Relaxed structures: Fm-3m ZrN(100) on P63/mmc MoSe2(0001)

7 cells of ZrN(100) on 8 of MoSe2(0001), with [011] along [11-20]; the film is strained by +2.2% and +1.1% in the plane and −0.3% along its normal. The learned potential PET-MAD placed the film on the substrate, for up to three pairs of terminations. DFT then relaxed up to 6 Å on each side of the interface, with the rest of the substrate held and the rest of the film rigid, and the same atoms of each slab alone.

The interface (32 Mo, 42 N, 64 Se and 42 Zr atoms), relaxed in r2SCAN+rVV10:
180
Lattice="3.31 0 0 0 22.9321 0 0 0 51.2" pbc="T T F"
Se 1.66 0.955 6.876
Se 0.005 3.822 6.876
Se 1.66 6.688 6.876
Se 0.005 9.555 6.876
Se 1.66 12.421 6.876
Se 0.005 15.288 6.876
Se 1.66 18.154 6.876
Se 0.005 21.021 6.876
Mo 0.003 1.91 8.531
Mo 1.658 4.777 8.531
Mo 0.003 7.643 8.531
Mo 1.658 10.51 8.531
Mo 0.003 13.376 8.531
Mo 1.658 16.243 8.531
Mo 0.003 19.109 8.531
Mo 1.658 21.976 8.531
Se 1.657 0.954 10.18
Se 0.002 3.82 10.18
Se 1.657 6.687 10.18
Se 0.002 9.553 10.18
Se 1.657 12.42 10.18
Se 0.002 15.286 10.18
Se 1.657 18.153 10.18
Se 0.002 21.02 10.18
Se 0 1.911 13.464
Se 1.655 4.777 13.464
Se 0 7.644 13.464
Se 1.655 10.51 13.464
Se 0 13.377 13.464
Se 1.655 16.244 13.464
Se 0 19.11 13.464
Se 1.655 21.977 13.464
Mo 1.655 0.956 15.124
Mo 0 3.822 15.124
Mo 1.655 6.688 15.124
Mo 0 9.555 15.124
Mo 1.655 12.422 15.124
Mo 0 15.288 15.124
Mo 1.655 18.155 15.124
Mo 0 21.021 15.124
Se 0 1.911 16.783
Se 1.655 4.777 16.783
Se 0 7.644 16.783
Se 1.655 10.51 16.783
Se 0 13.377 16.783
Se 1.655 16.244 16.783
Se 0 19.11 16.783
Se 1.655 21.977 16.783
Se 1.655 0.956 20.027
Se 0 3.822 20.027
Se 1.655 6.688 20.027
Se 0 9.555 20.027
Se 1.655 12.422 20.027
Se 0 15.288 20.027
Se 1.655 18.155 20.027
Se 0 21.021 20.027
Mo 0 1.911 21.687
Mo 1.655 4.777 21.687
Mo 0 7.644 21.687
Mo 1.655 10.51 21.687
Mo 0 13.377 21.687
Mo 1.655 16.244 21.687
Mo 0 19.11 21.687
Mo 1.655 21.977 21.687
Se 1.655 0.956 23.346
Se 0 3.822 23.346
Se 1.655 6.688 23.346
Se 0 9.555 23.346
Se 1.655 12.422 23.346
Se 0 15.288 23.346
Se 1.655 18.155 23.346
Se 0 21.021 23.346
Se 1.663 21.971 26.411
Se 3.297 1.924 26.49
Se 3.299 19.072 26.458
Se 1.668 4.775 26.624
Se 1.672 16.204 26.585
Se 3.291 7.628 26.726
Se 1.672 10.498 26.746
Se 3.287 13.36 26.699
Mo 1.641 0.909 28.111
Mo 0.008 21.014 28.068
Mo 0.012 3.748 28.244
Mo 1.646 18.181 28.157
Mo 0.016 15.339 28.294
Mo 1.638 6.616 28.359
Mo 0.015 9.534 28.405
Mo 1.632 12.447 28.383
Se 1.679 21.924 29.744
Se 3.276 1.766 29.822
Se 3.28 19.183 29.792
Se 1.692 4.629 29.949
Se 1.697 16.377 29.924
Se 3.266 7.569 30.026
Se 1.695 10.529 30.046
Se 3.26 13.479 30.012
Zr 2.476 0.789 32.89
N 0.807 2.433 32.885
Zr 2.413 4.072 32.892
N 0.79 5.709 32.892
Zr 2.493 7.336 32.902
N 0.797 8.969 32.903
Zr 2.412 10.593 32.908
N 0.803 12.222 32.903
Zr 2.492 13.854 32.9
N 0.786 15.488 32.895
Zr 2.419 17.125 32.89
N 0.806 18.771 32.886
Zr 2.457 20.42 32.891
N 0.787 22.07 32.878
N 2.453 0.776 35.044
N 2.452 20.424 35.043
Zr 0.796 2.419 35.139
N 2.449 4.054 35.059
Zr 0.795 5.69 35.145
N 2.452 7.326 35.072
N 2.451 10.598 35.079
Zr 0.798 12.232 35.15
N 2.453 13.87 35.069
Zr 0.795 15.504 35.144
N 2.448 17.144 35.054
Zr 0.795 18.781 35.136
Zr 0.798 22.068 35.135
Zr 0.797 8.961 35.151
Zr 2.451 0.771 37.392
N 0.796 2.409 37.392
Zr 2.451 4.047 37.392
N 0.796 5.685 37.392
Zr 2.451 7.323 37.392
N 0.796 8.961 37.392
Zr 2.451 10.599 37.392
N 0.796 12.237 37.392
Zr 2.451 13.875 37.392
N 0.796 15.513 37.392
Zr 2.451 17.151 37.392
N 0.796 18.789 37.392
Zr 2.451 20.427 37.392
N 0.796 22.065 37.392
N 2.451 0.771 39.674
Zr 0.796 2.409 39.674
N 2.451 4.047 39.674
Zr 0.796 5.685 39.674
N 2.451 7.323 39.674
Zr 0.796 8.961 39.674
N 2.451 10.599 39.674
Zr 0.796 12.237 39.674
N 2.451 13.875 39.674
Zr 0.796 15.513 39.674
N 2.451 17.151 39.674
Zr 0.796 18.789 39.674
N 2.451 20.427 39.674
Zr 0.796 22.065 39.674
Zr 2.452 0.77 41.94
Zr 2.452 4.046 41.94
Zr 2.452 7.322 41.94
Zr 2.452 10.598 41.94
Zr 2.452 13.874 41.94
Zr 2.452 17.15 41.94
Zr 2.452 20.426 41.94
N 0.799 2.408 41.974
N 0.799 5.684 41.974
N 0.799 8.96 41.974
N 0.799 12.236 41.974
N 0.799 15.512 41.974
N 0.799 18.788 41.974
N 0.799 22.064 41.974
Zr 0.798 2.409 44.112
Zr 0.798 5.685 44.112
Zr 0.798 8.961 44.112
Zr 0.798 12.237 44.112
Zr 0.798 15.513 44.112
Zr 0.798 18.789 44.112
Zr 0.798 22.065 44.112
N 2.456 0.772 44.298
N 2.456 4.048 44.298
N 2.456 7.324 44.298
N 2.456 10.6 44.298
N 2.456 13.876 44.298
N 2.456 17.152 44.298
N 2.456 20.428 44.298

The strained slab of Fm-3m ZrN(100) alone (42 N and 42 Zr atoms), relaxed in r2SCAN+rVV10:
84
Lattice="3.31 0 0 0 22.9321 0 0 0 25.6" pbc="T T F"
N 0.791 2.412 7.08
N 0.791 5.688 7.08
N 0.791 8.964 7.08
N 0.791 12.24 7.08
N 0.791 15.516 7.08
N 0.791 18.792 7.08
N 0.791 22.068 7.08
Zr 2.446 0.774 7.236
Zr 2.446 4.05 7.236
Zr 2.446 7.326 7.236
Zr 2.446 10.602 7.236
Zr 2.446 13.878 7.236
Zr 2.445 17.154 7.236
Zr 2.446 20.43 7.236
N 2.446 0.774 9.367
Zr 0.791 2.412 9.416
N 2.446 4.05 9.367
Zr 0.791 5.688 9.416
N 2.446 7.326 9.367
Zr 0.791 8.964 9.416
N 2.446 10.602 9.367
Zr 0.791 12.24 9.416
N 2.446 13.878 9.367
Zr 0.791 15.516 9.416
N 2.446 17.154 9.367
Zr 0.791 18.792 9.416
N 2.446 20.43 9.367
Zr 0.791 22.068 9.416
Zr 2.446 0.774 11.659
N 0.791 2.412 11.659
Zr 2.446 4.05 11.659
N 0.791 5.688 11.659
Zr 2.446 7.326 11.659
N 0.791 8.964 11.659
Zr 2.446 10.602 11.659
N 0.791 12.24 11.659
Zr 2.446 13.878 11.659
N 0.791 15.516 11.659
Zr 2.446 17.154 11.659
N 0.791 18.792 11.659
Zr 2.446 20.43 11.659
N 0.791 22.068 11.659
N 2.446 0.774 13.941
Zr 0.791 2.412 13.941
N 2.446 4.05 13.941
Zr 0.791 5.688 13.941
N 2.446 7.326 13.941
Zr 0.791 8.964 13.941
N 2.446 10.602 13.941
Zr 0.791 12.24 13.941
N 2.446 13.878 13.941
Zr 0.791 15.516 13.941
N 2.446 17.154 13.941
Zr 0.791 18.792 13.941
N 2.446 20.43 13.941
Zr 0.791 22.068 13.941
Zr 2.446 0.774 16.207
N 0.793 2.412 16.241
Zr 2.446 4.05 16.207
N 0.793 5.688 16.241
Zr 2.446 7.326 16.207
N 0.793 8.964 16.241
Zr 2.446 10.602 16.207
N 0.793 12.24 16.241
Zr 2.446 13.878 16.207
N 0.793 15.516 16.241
Zr 2.446 17.154 16.207
N 0.793 18.792 16.241
Zr 2.446 20.43 16.207
N 0.793 22.068 16.241
Zr 0.792 2.413 18.379
Zr 0.792 5.689 18.379
Zr 0.792 8.965 18.379
Zr 0.792 12.241 18.379
Zr 0.792 15.517 18.379
Zr 0.792 18.793 18.379
Zr 0.792 22.069 18.379
N 2.451 0.775 18.565
N 2.451 4.051 18.565
N 2.451 7.327 18.565
N 2.451 10.603 18.565
N 2.451 13.879 18.565
N 2.451 17.155 18.565
N 2.451 20.431 18.565
